Relaxed structures: amorphous SiO2/HfO2 with an oxide layer of 75% Sn and 25% Tl

Each slab has the added oxide between SiO2 below and HfO2 above. Learned potentials melted, quenched and relaxed it. DFT then relaxed only its middle, for up to 12 steps.

A slab (Hf24O109Si24Sn6Tl2), relaxed in r2SCAN:
165
Lattice="10.5 0 0 0 10.5 0 0 0 29" pbc="T T F"
O 1.223 1.496 5.233
O 0.797 4.043 5.226
O 8.543 4.627 5.202
O 10.306 6.548 5.224
O 3.434 2.932 5.518
O 5.775 4.204 5.463
O 0.224 9.252 5.562
Si 10.056 5 5.707
Si 1.808 2.898 5.842
Si 1.114 0.074 6.015
Si 7.151 4.893 6.026
O 6.842 6.506 6.058
O 2.092 7.518 6.054
Si 0.482 7.724 6.106
O 2.669 10.062 6.068
Si 4.738 3.371 6.42
O 4.549 8.046 6.364
Si 3.081 8.616 6.702
Si 5.918 7.465 6.995
O 5.706 2.26 7.191
O 10.038 4.964 7.338
O 0.391 0.531 7.383
O 1.788 3.089 7.48
O 7.397 4.171 7.473
O 6.677 8.809 7.477
O 8.363 1.619 7.568
O 4.088 4.281 7.617
O 0.072 7.45 7.682
Si 7.131 2.637 7.957
Si 9.507 0.617 8.19
O 1.87 5.605 8.342
O 5.611 6.534 8.288
O 2.691 8.867 8.267
O 8.942 9.605 8.295
Si 2.647 4.184 8.352
Si 0.286 5.98 8.362
Si 7.537 9.067 8.823
O 4.452 0.411 9.274
O 6.613 2.329 9.478
Si 3.627 9.504 9.492
O 9.874 1.315 9.568
O 6.943 10.289 9.71
O 2.856 3.583 9.823
Si 5.787 7.191 9.792
O 7.346 7.736 9.757
O 4.755 8.412 9.842
O 10.269 5.94 9.893
Si 5.849 0.941 10.014
O 2.675 9.678 10.765
Si 10.375 1.163 11.073
Tl 7.924 4.303 11.065
O 5.49 6.333 11.149
O 1.094 2.212 11.252
Si 2.144 3.429 11.267
Si 0.481 6.122 11.369
O 0.243 10.115 11.377
O 5.518 1.251 11.545
O 1.156 7.588 11.458
O 1.511 4.897 11.566
Si 1.502 9.158 11.732
O 9.105 1.586 11.957
O 3.261 3.084 12.372
O 9.834 5.894 12.486
Si 4.922 6.674 12.681
O 4.107 8.067 12.742
O 8.77 8.121 12.98
O 4.025 5.422 13.201
O 7.117 10.131 13.193
O 1.888 9.44 13.295
Sn 5.999 1.24 13.439
O 8.377 3.782 13.372
Si 3.979 3.853 13.599
O 5.554 3.32 13.674
O 6.107 6.863 13.737
Si 9.385 6.815 13.76
Sn 9.226 1.992 13.864
Si 8.331 9.38 13.886
O 0.509 2.594 14.2
O 9.647 10.345 14.247
Sn 3.8 9.157 14.374
O 4.481 0.513 14.46
O 0.173 7.315 14.575
O 7.415 1.845 14.791
O 8.294 6.119 14.775
Sn 7.198 4.114 14.9
O 3.29 3.467 14.986
Sn 0.79 9.117 15.092
O 7.993 8.739 15.344
Sn 1.795 2.347 15.636
Hf 6.678 7.284 15.579
O 1.812 0.386 15.691
O 2.601 8.514 15.745
O 5.33 8.839 15.869
O 5.824 5.246 15.953
O 8.379 3.957 16.448
O 1.278 3.828 16.773
Tl 8.75 0.076 17.11
O 0.331 9.036 17.085
Hf 5.176 10.38 17.364
O 3.458 1.213 17.581
O 6.409 1.446 17.585
O 7.123 6.703 17.618
O 0.469 1.315 17.681
O 3.409 6.421 17.78
Hf 1.816 10.246 17.837
Hf 5.239 5.351 17.931
Hf 8.63 5.066 18.029
O 10.488 5.997 17.957
Hf 1.89 5.004 18.155
O 3.706 9.343 18.303
O 3.861 3.976 18.367
O 6.241 9.339 18.606
O 6.653 4.208 18.754
O 9.052 3.486 19.082
O 8.891 8.786 19.222
Hf 3.397 2.261 19.323
Hf 7.081 2.261 19.253
Hf 10.451 7.593 19.281
Hf 3.341 7.693 19.348
O 1.554 8.795 19.348
Hf 0.02 2.186 19.369
Hf 7.178 7.845 19.385
O 1.61 3.512 19.489
O 5.251 6.631 19.672
O 1.83 0.943 19.797
O 8.721 1.126 19.828
O 1.786 6.332 19.849
O 8.684 6.304 19.832
O 5.217 1.451 19.856
O 3.494 2.298 21.463
O 6.999 2.298 21.463
O 10.488 2.301 21.468
O 3.504 7.553 21.469
O 6.998 7.551 21.472
O 10.498 7.554 21.477
O 3.498 5.025 21.654
O 6.997 5.023 21.663
O 10.495 5.027 21.666
O 3.494 10.273 21.662
O 6.998 10.27 21.665
O 10.493 10.273 21.669
Hf 5.246 0.887 21.946
Hf 1.744 0.89 21.952
Hf 8.744 0.89 21.953
Hf 1.748 6.144 21.953
Hf 5.248 6.142 21.951
Hf 8.745 6.143 21.959
Hf 3.496 3.555 23.045
Hf 6.995 3.55 23.05
Hf 10.494 3.555 23.053
Hf 3.497 8.804 23.056
Hf 6.996 8.803 23.059
Hf 10.495 8.806 23.063
O 1.744 2.263 23.42
O 5.247 2.259 23.415
O 8.742 2.26 23.426
O 1.754 7.512 23.427
O 5.247 7.509 23.429
O 8.745 7.511 23.434
O 1.749 4.703 23.475
O 5.243 4.701 23.476
O 8.743 4.702 23.483
O 1.745 9.955 23.483
O 5.245 9.953 23.479
O 8.743 9.954 23.487

A slab (Hf24O109Si24Sn6Tl2), relaxed in r2SCAN:
165
Lattice="10.5 0 0 0 10.5 0 0 0 29" pbc="T T F"
O 4.267 8.167 5.014
O 4.216 2.88 5.142
O 5.078 5.465 5.067
O 3.462 0.288 5.257
O 1.594 2.156 5.536
O 9.48 2.924 5.454
O 6.843 3.628 5.506
Si 5.203 6.975 5.693
O 1.657 8.867 5.653
Si 3.172 1.799 5.813
Si 5.261 3.991 5.767
O 6.788 7.422 5.795
Si 3.259 9.254 5.764
O 10.28 0.239 5.889
O 8.656 5.58 5.977
O 9.494 8.159 6.025
Si 0.085 1.847 6.085
Si 8.335 3.964 6.081
Si 0.212 9.227 6.376
Si 8.275 7.118 6.457
O 4.516 6.729 7.133
O 3.715 9.208 7.335
O 3.427 1.845 7.424
O 4.916 3.97 7.38
O 0.013 2.103 7.687
O 8.313 3.641 7.661
O 0.502 9.185 7.995
O 8.092 7.309 8.077
Si 3.869 7.798 8.132
Si 4.4 2.756 8.353
Si 9.313 2.744 8.555
O 2.362 7.375 8.56
O 5.733 1.923 8.748
O 8.297 1.599 9.102
Si 1.064 8.2 9.151
O 4.924 8.011 9.378
O 3.428 3.367 9.479
Si 8.694 7.025 9.539
O 10.295 7.27 9.605
Si 6.899 1.913 9.844
O 9.941 3.323 9.95
O 8.392 5.529 10.082
O 7.666 8.006 10.332
O 1.535 9.05 10.44
Si 6.055 7.681 10.505
O 6.871 3.404 10.556
O 6.689 0.63 10.784
O 5.947 6.067 10.773
Si 3.059 3.175 11.046
Si 7.143 4.957 10.963
O 4.035 1.93 11.434
O 1.498 2.815 11.409
Si 10.376 2.824 11.445
O 9.805 1.328 11.773
O 3.472 4.519 11.788
O 5.83 8.713 11.753
Si 1.711 9.252 12.035
Si 6.569 10.153 12.047
O 2.775 10.421 12.349
O 7.46 5.003 12.546
Si 3.986 0.944 12.706
O 9.717 3.69 12.668
O 2.354 7.897 12.685
O 0.252 9.602 12.697
O 8.055 10.027 12.724
Si 9.549 0.182 12.887
O 5.475 0.352 13.008
Si 8.702 4.657 13.532
Tl 3.501 5.242 13.716
O 9.577 6.005 13.806
O 3.649 1.853 13.992
O 9.576 0.772 14.423
Sn 3.036 7.903 14.554
O 8.007 4.1 14.928
O 3.853 9.666 14.862
O 1.075 8.025 15.173
O 1.294 4.702 15.375
O 1.381 1.452 15.514
Sn 0.041 6.266 15.486
Sn 3.329 0.928 15.694
Si 10.337 0.97 15.837
Tl 6.723 8.514 15.818
O 5.586 6.192 15.99
O 8.749 6.276 16.45
O 3.57 2.781 16.493
Sn 7.139 5.032 16.526
O 3.211 7.351 16.475
Sn 1.448 3.294 16.75
O 10.281 10.103 16.729
O 9.98 2.274 16.783
Hf 1.487 8.621 17.174
O 2.86 10.241 17.304
O 0.403 6.92 17.394
O 5.625 4.301 17.833
Hf 4.595 6.42 17.833
O 5.414 8.364 18.138
O 0.375 4.312 18.201
O 8.264 4.384 18.342
O 6.912 6.322 18.27
O 7.932 1.197 18.449
O 2.131 2.232 18.357
O 3.143 4.898 18.439
Hf 9.206 6.365 18.528
O 8.355 8.24 18.548
O 4.945 1.104 18.592
Hf 4.156 3.035 18.58
O 2.898 8.033 18.721
Hf 9.172 10.059 18.7
Hf 9.48 2.801 18.939
O 0.446 8.981 18.948
Sn 4.131 9.763 18.878
O 10.408 0.972 19.333
Hf 6.736 4.768 19.883
Hf 6.701 7.942 19.876
Hf 6.64 1.193 20.038
Hf 1.645 4.723 19.95
O 0.276 6.331 19.951
Hf 1.626 1.452 20.129
O 5.641 3.03 20.069
O 5.392 6.351 20.057
Hf 1.554 7.884 20.204
O 5.67 9.783 20.238
O 0.389 3.122 20.419
O 2.727 10.102 20.396
O 8.134 2.908 20.486
O 3.01 3.017 20.493
O 8.12 6.363 20.464
O 8.212 10.026 20.491
O 2.748 6.342 20.63
O 1.721 1.207 22.164
O 6.97 1.204 22.165
O 1.721 4.705 22.166
O 6.968 4.706 22.166
O 1.72 8.206 22.163
O 6.971 8.202 22.164
O 4.248 1.206 22.365
O 9.501 1.203 22.364
O 4.248 4.709 22.364
O 9.498 4.701 22.365
O 4.249 8.207 22.363
O 9.499 8.204 22.362
Hf 3.138 2.957 22.649
Hf 3.137 6.458 22.649
Hf 8.388 6.453 22.649
Hf 3.138 9.955 22.649
Hf 8.389 9.954 22.649
Hf 8.387 2.952 22.65
Hf 0.476 1.202 23.752
Hf 5.723 1.205 23.752
Hf 0.474 4.701 23.752
Hf 5.723 4.706 23.753
Hf 0.473 8.202 23.75
Hf 5.726 8.204 23.751
O 1.772 2.953 24.122
O 7.018 2.954 24.121
O 1.772 6.456 24.123
O 7.022 6.457 24.123
O 1.772 9.954 24.122
O 7.021 9.957 24.121
O 4.578 2.958 24.177
O 9.83 2.951 24.177
O 4.581 6.458 24.176
O 9.831 6.452 24.174
O 4.58 9.955 24.176
O 9.83 9.952 24.176

A slab (Hf24O109Si24Sn6Tl2), relaxed in r2SCAN:
165
Lattice="10.5 0 0 0 10.5 0 0 0 29" pbc="T T F"
O 6.141 0.869 5.198
O 4.824 8.987 5.319
O 6.362 3.542 5.425
O 5.346 5.989 5.376
O 8.602 1.873 5.485
O 3.577 0.885 5.819
Si 7.016 2.098 5.825
Si 4.957 0.007 5.926
O 10.083 3.88 5.948
O 0.947 1.643 5.959
O 9.335 6.486 6.009
Si 5.143 7.518 5.986
O 1.465 5.712 6.053
Si 9.977 2.309 6.294
Si 5.979 4.816 6.355
Si 10.425 5.354 6.504
O 6.708 7.78 6.466
Si 2.174 0.802 6.639
O 1.809 9.721 6.611
O 3.753 7.246 6.849
Si 7.979 6.825 6.885
O 7.331 5.355 7.074
Si 2.366 6.455 7.203
O 6.782 2.084 7.438
O 5.356 10.391 7.524
O 5.014 4.557 7.635
O 1.222 7.476 7.748
O 9.706 1.882 7.84
Si 1.21 9.049 7.958
O 10.347 5.186 8.12
O 2.41 1.189 8.235
O 8.545 7.534 8.204
O 10.334 9.829 8.234
Si 6.513 0.741 8.295
O 2.702 5.34 8.33
O 7.905 10.429 8.313
Si 9.359 0.531 8.675
Si 4.13 4.897 8.951
O 2.403 9.222 9.065
Si 2.507 0.27 9.55
O 3.865 3.416 9.633
Si 9.854 4.944 9.654
O 6.438 1.315 9.84
O 9.005 3.599 9.836
Si 8.643 7.682 9.812
O 4.606 5.74 10.249
O 3.866 0.55 10.286
O 9.376 1.028 10.291
O 8.912 6.12 10.273
O 7.211 8.31 10.366
O 9.832 8.523 10.436
O 1.28 0.296 10.561
O 0.756 4.89 10.556
Sn 7.704 2.53 10.827
Tl 2.94 7.272 11.011
Si 0.158 1.022 11.419
Sn 4.539 3.697 11.438
O 6.485 3.908 11.46
O 0.853 2.467 11.657
Si 4.32 0.424 11.82
Si 6.768 8.984 11.764
O 5.26 9.59 11.798
Si 1.151 4.031 11.883
O 4.808 1.873 12.286
O 7.666 10.201 12.293
O 2.725 4.274 12.35
Tl 10.295 7.605 12.499
O 8.767 2.413 12.628
O 10.33 0.226 12.779
O 6.738 7.709 12.793
O 3.078 10.469 12.8
O 10.497 4.496 12.983
Si 9.384 3.539 13.701
O 5.444 5.505 13.667
Sn 8.642 0.379 13.865
Si 5.772 7.093 13.904
O 4.247 7.646 13.872
Sn 3.224 9.221 14.266
O 8.185 4.214 14.528
O 8.665 8.951 14.738
O 10.268 2.741 14.818
O 4.843 2.881 14.822
O 7.44 1.498 14.915
O 1.54 8.575 14.902
Sn 4.224 4.759 15.021
O 6.451 7.478 15.36
O 1.979 1.541 15.534
O 10.018 0.342 15.577
O 4.309 10.121 15.605
Sn 3.907 1.481 15.845
Si 0.423 1.705 15.845
O 2.641 5.439 15.836
Hf 7.13 3.222 15.905
Si 7.84 8.095 15.926
Hf 10.488 8.698 16.023
O 9.108 7.066 16.176
O 5.691 4.791 16.377
O 7.903 9.224 17.147
O 0.064 2.031 17.411
O 8.081 4.276 17.371
O 4.381 2.121 17.542
O 0.666 7.363 17.537
O 7.573 1.846 17.561
O 0.255 9.815 17.648
O 4.019 7.294 17.685
Hf 2.293 6.053 17.769
Hf 9.05 0.479 17.954
O 7.346 6.814 17.961
O 0.707 4.758 18.071
Hf 9.302 5.797 18.074
Hf 5.529 5.882 18.121
O 3.635 4.796 18.52
O 5.744 9.531 19.053
Hf 0.402 3.111 19.227
Hf 7.551 3.108 19.224
Hf 7.38 8.444 19.239
Hf 4.205 2.987 19.281
O 5.961 4.336 19.267
Hf 0.634 8.591 19.289
Hf 4.033 8.582 19.313
O 2.35 9.61 19.311
O 9.025 9.675 19.469
O 9.305 1.775 19.632
O 2.239 2.344 19.649
O 9.216 4.354 19.584
O 9.376 7.104 19.63
O 2.173 7.051 19.677
O 5.856 1.908 19.821
O 5.649 7.095 19.804
O 0.513 3.029 21.386
O 4.007 3.032 21.384
O 7.515 3.029 21.383
O 0.512 8.279 21.381
O 4.007 8.281 21.381
O 7.515 8.279 21.378
O 0.516 0.502 21.575
O 4.015 0.506 21.575
O 7.516 0.504 21.576
O 0.518 5.751 21.577
O 4.015 5.755 21.576
O 7.517 5.753 21.57
Hf 2.265 1.623 21.868
Hf 5.766 1.621 21.867
Hf 9.267 1.621 21.868
Hf 2.265 6.872 21.867
Hf 5.767 6.871 21.862
Hf 9.268 6.87 21.863
Hf 0.516 4.286 22.97
Hf 4.015 4.288 22.967
Hf 7.517 4.287 22.963
Hf 0.515 9.534 22.965
Hf 4.015 9.538 22.965
Hf 7.516 9.533 22.964
O 2.264 2.996 23.34
O 5.765 2.997 23.335
O 9.266 2.993 23.338
O 2.263 8.245 23.336
O 5.766 8.245 23.33
O 9.265 8.242 23.333
O 2.267 0.187 23.395
O 5.765 0.185 23.393
O 9.266 0.184 23.395
O 2.268 5.438 23.397
O 5.769 5.437 23.39
O 9.265 5.436 23.392

A slab (Hf24O109Si24Sn6Tl2), relaxed in r2SCAN:
165
Lattice="10.5 0 0 0 10.5 0 0 0 29" pbc="T T F"
O 1.266 4.502 5.093
O 0.423 7.21 5.202
O 9.204 5.132 5.27
O 2.024 1.841 5.419
O 6.231 4.824 5.458
O 7.524 7.031 5.527
O 1.295 9.807 5.486
O 9.134 9.117 5.641
O 6.347 9.361 5.608
Si 0.225 5.643 5.658
O 3.734 3.728 5.802
Si 2.143 3.384 5.922
Si 7.704 5.474 5.864
Si 0.193 8.676 5.926
O 3.873 10.435 6.01
Si 7.675 8.526 6.088
Si 2.305 0.413 6.152
Si 4.957 4.532 6.486
Si 5.14 9.681 6.683
O 4.251 5.845 7.125
O 0.579 5.734 7.251
O 7.866 5.01 7.413
O 4.654 8.32 7.422
O 1.551 3.405 7.464
O 0.396 8.59 7.518
O 2.048 0.667 7.736
O 5.615 3.677 7.703
O 7.579 8.41 7.714
O 5.914 10.472 7.885
O 7.849 2.363 8.152
Si 7.139 3.821 8.232
Si 4.088 7.032 8.212
Si 1.022 4.642 8.376
O 2.556 7.418 8.563
Si 7.001 9.549 8.708
O 10.392 1.25 8.779
O 10.115 3.902 8.928
Si 1.189 8.236 8.866
Si 9.346 2.47 9.032
Si 1.364 0.659 9.16
O 7.951 0.017 9.543
O 4.742 6.431 9.563
O 1.875 5 9.671
O 1.472 9.632 9.652
O 7.298 4.243 9.782
O 6.257 8.616 9.798
O 0.13 7.519 9.879
O 2.236 1.479 10.248
O 8.966 2.209 10.595
O 8.157 6.601 10.699
Si 8.379 0.746 10.947
Si 7.502 5.194 11.067
Si 4.715 6.206 11.166
Sn 9.26 8.2 11.197
Si 1.972 4.884 11.297
Si 6.056 8.716 11.395
O 9.553 10.249 11.433
Si 2.927 1.952 11.627
O 5.941 5.236 11.622
O 5.138 10.029 11.597
O 4.569 2.016 11.676
O 3.238 5.81 11.686
O 2.355 3.431 11.816
O 5.063 7.57 11.948
O 7.156 1.128 11.964
O 0.55 5.21 12.015
O 7.481 8.743 12.137
Si 5.589 0.896 12.286
O 8.437 4.576 12.274
O 10.402 8.14 12.777
O 2.494 1.059 12.915
Si 9.853 4.765 13.034
Tl 0.003 0.525 13.725
O 5.342 0.713 13.907
O 10.152 3.508 14.01
Si 0.23 7.353 14.107
O 9.785 6.001 14.157
O 1.824 7.165 14.299
Tl 6.06 6.257 14.556
Sn 3.459 1.174 14.691
O 3.26 3.134 14.841
O 4.547 8.594 15.271
O 2.264 10.197 15.318
O 10.407 8.303 15.416
Hf 2.662 8.293 15.676
O 7.175 8.19 15.83
Sn 5.939 9.854 15.813
O 7.814 0.165 16.008
Sn 10.066 3.891 15.987
O 1.163 5.093 16.181
O 4.693 0.958 16.304
O 8.203 3.286 16.334
O 3.989 6.09 16.288
Sn 3.002 4.315 16.364
Sn 8.885 8.833 16.514
O 0.128 2.073 16.633
Hf 8.139 1.657 17.348
O 2.088 7.908 17.605
O 2.88 2.704 17.727
O 9.719 10.231 17.819
O 5.525 4.455 17.881
O 9.903 4.82 17.926
O 5.674 9.851 17.892
O 9.515 7.639 18.062
O 2.56 0.08 18.225
Hf 0.819 1.193 18.269
O 2.634 5.29 18.316
Hf 4.688 6.205 18.265
Hf 0.788 6.333 18.315
Hf 4.416 1.041 18.352
O 6.468 1.929 18.449
O 6.381 7.181 18.634
O 9.255 2 18.96
Hf 2.515 8.951 19.515
Hf 6.045 3.622 19.564
Hf 2.726 3.725 19.621
Hf 9.697 3.794 19.647
O 4.074 7.732 19.556
Hf 5.955 8.82 19.587
Hf 9.696 9.014 19.594
O 1.05 2.584 19.662
O 4.32 2.45 19.843
O 0.859 7.726 19.839
O 7.822 9.682 20
O 0.73 10.303 20.024
O 7.839 4.53 20.052
O 4.457 5.017 20.109
O 0.813 5.086 20.078
O 4.345 10.228 20.068
O 2.592 3.761 21.738
O 6.095 3.752 21.741
O 9.591 3.756 21.738
O 2.587 9.007 21.738
O 6.093 9.003 21.743
O 9.583 9.006 21.741
O 2.592 1.031 21.939
O 6.092 1.028 21.946
O 9.59 1.031 21.942
O 2.59 6.283 21.924
O 6.089 6.277 21.931
O 9.587 6.281 21.928
Hf 0.838 5.166 22.216
Hf 4.338 5.164 22.221
Hf 7.839 5.162 22.221
Hf 0.839 10.417 22.227
Hf 4.34 10.417 22.234
Hf 7.841 10.414 22.235
Hf 2.592 2.503 23.324
Hf 6.094 2.499 23.328
Hf 9.594 2.502 23.326
Hf 2.588 7.747 23.317
Hf 6.09 7.744 23.322
Hf 9.588 7.745 23.32
O 0.841 3.791 23.689
O 4.339 3.79 23.693
O 7.844 3.789 23.696
O 0.84 6.595 23.744
O 4.336 6.595 23.747
O 7.839 6.593 23.748
O 0.835 9.036 23.692
O 4.335 9.035 23.696
O 7.837 9.033 23.701
O 7.843 1.349 23.762
O 0.843 1.351 23.755
O 4.341 1.351 23.76

A slab (Hf24O109Si24Sn6Tl2), relaxed in r2SCAN:
165
Lattice="10.5 0 0 0 10.5 0 0 0 29" pbc="T T F"
O 4.432 2.27 5.042
O 1.666 3.479 5.159
O 6.175 0.134 5.327
O 9.395 3.806 5.386
O 7.003 2.709 5.46
O 8.606 9.774 5.711
Si 5.783 1.675 5.769
Si 3.135 2.977 5.775
O 7.207 5.324 6.002
O 6.801 7.912 5.984
O 0.163 8.031 6.034
Si 0.353 3.848 6.11
Si 7.929 3.869 6.113
Si 7.053 9.508 6.154
O 0.58 0.2 6.267
O 3.737 4.37 6.34
O 2.503 6.864 6.487
Si 10.016 9.482 6.45
O 0.433 5.36 6.727
O 2.725 1.775 6.78
Si 6.63 6.561 6.889
Si 0.928 6.899 6.94
Si 3.577 5.791 7.086
O 5.041 6.431 7.178
Si 1.262 1.297 7.27
O 0.365 2.667 7.257
O 5.627 1.62 7.404
O 8.175 3.65 7.699
O 6.676 9.743 7.726
O 9.646 9.429 8.019
O 7.392 6.573 8.334
Si 6.426 0.661 8.461
O 2.892 5.455 8.517
O 0.65 7.372 8.495
O 1.536 0.612 8.699
O 7.923 1.244 8.724
Si 8.323 2.803 9.094
Si 10.166 8.418 9.194
O 1.628 3.474 9.526
O 5.448 0.594 9.746
Si 7.442 7.332 9.791
O 9.721 2.86 9.932
Si 2.476 4.815 9.916
O 9.044 7.584 10.003
O 7.307 3.392 10.23
Si 1.547 10.441 10.155
O 0.546 9.198 10.27
O 6.758 8.675 10.392
O 3.058 9.97 10.466
Si 0.684 2.666 10.59
O 1.625 5.972 10.686
O 6.792 6.161 10.697
Si 4.361 0.353 10.939
O 0.853 1.115 11.008
O 3.595 4.287 10.994
O 3.579 1.718 11.362
Si 7.185 3.225 11.833
Si 3.06 3.092 12.003
O 1.377 3.284 11.982
O 5.048 10.022 12.149
O 6.075 2.085 12.206
Si 6.396 6.107 12.242
Si 1.232 6.336 12.194
Sn 6.853 9.291 12.353
O 10.165 5.919 12.473
O 8.846 9.387 12.452
O 6.711 4.592 12.633
O 4.883 6.544 12.61
O 1.136 7.941 12.626
O 8.397 2.687 12.794
O 7.324 7.258 13.034
Sn 9.475 7.682 13.13
O 2.365 5.735 13.2
O 3.477 3.166 13.532
Si 3.786 6.294 13.794
Sn 6.89 1.789 14.02
O 6.9 10.25 14.21
Tl 10.287 3.643 14.325
O 1.46 10.404 14.417
O 3.464 7.681 14.546
Sn 1.657 8.445 14.604
O 4.385 5.212 14.829
Si 4.179 3.58 14.937
O 10.313 7.623 14.947
O 5.605 2.867 15.084
O 7.965 1.67 15.613
Tl 7.262 5.729 15.791
O 3.177 3.211 16.127
Sn 0.934 0.376 16.238
Hf 7.814 10.283 16.273
O 0.073 2.124 16.413
O 7.293 8.345 16.357
O 1.834 8.818 16.62
O 9.795 9.771 16.664
O 5.6 4.595 17.705
O 2.069 1.012 17.783
O 6.454 10.248 17.814
O 8.506 4.039 17.898
O 1.398 6.548 17.927
O 8.562 6.705 17.915
Hf 10.244 7.937 17.895
O 8.364 1.473 18.094
O 4.981 1.91 18.086
Sn 3.199 2.831 18.066
O 4.922 7.323 18.123
Hf 10.037 2.754 18.241
Hf 6.741 3.035 18.319
O 1.387 3.652 18.275
Hf 2.948 7.95 18.281
Hf 6.872 8.183 18.347
O 8.802 9.01 18.878
O 1.083 8.965 19.046
O 3.537 9.608 19.242
O 3.439 4.385 19.388
Hf 5.103 5.586 19.398
Hf 5.108 0.357 19.487
Hf 1.432 5.3 19.548
Hf 8.551 5.452 19.541
Hf 1.711 0.224 19.62
Hf 8.23 0.212 19.639
O 10.336 1.264 19.799
O 10.148 4.204 19.848
O 6.766 4.278 19.882
O 6.827 6.809 19.947
O 10.242 6.777 19.928
O 3.261 1.585 20.015
O 6.713 1.658 20.025
O 3.112 6.817 19.97
O 6.562 9.499 20.045
O 1.502 0.431 21.659
O 5.004 0.435 21.659
O 8.51 0.431 21.66
O 1.501 5.681 21.66
O 5 5.684 21.658
O 8.51 5.682 21.66
O 1.502 2.959 21.855
O 4.998 2.962 21.852
O 8.499 2.959 21.857
O 1.498 8.209 21.859
O 4.998 8.211 21.855
O 8.496 8.208 21.858
Hf 3.249 1.848 22.142
Hf 6.748 1.849 22.144
Hf 10.25 1.846 22.143
Hf 3.247 7.098 22.144
Hf 6.746 7.098 22.145
Hf 10.247 7.096 22.145
Hf 1.501 4.433 23.244
Hf 4.999 4.434 23.243
Hf 8.502 4.433 23.244
Hf 1.499 9.683 23.245
Hf 4.999 9.684 23.244
Hf 8.499 9.682 23.244
O 3.249 0.478 23.615
O 6.751 0.478 23.614
O 10.251 0.476 23.617
O 3.249 5.729 23.617
O 6.75 5.727 23.614
O 10.252 5.727 23.619
O 3.251 3.287 23.669
O 6.747 3.288 23.668
O 10.251 3.287 23.666
O 3.25 8.538 23.67
O 6.745 8.537 23.672
O 10.246 8.536 23.669
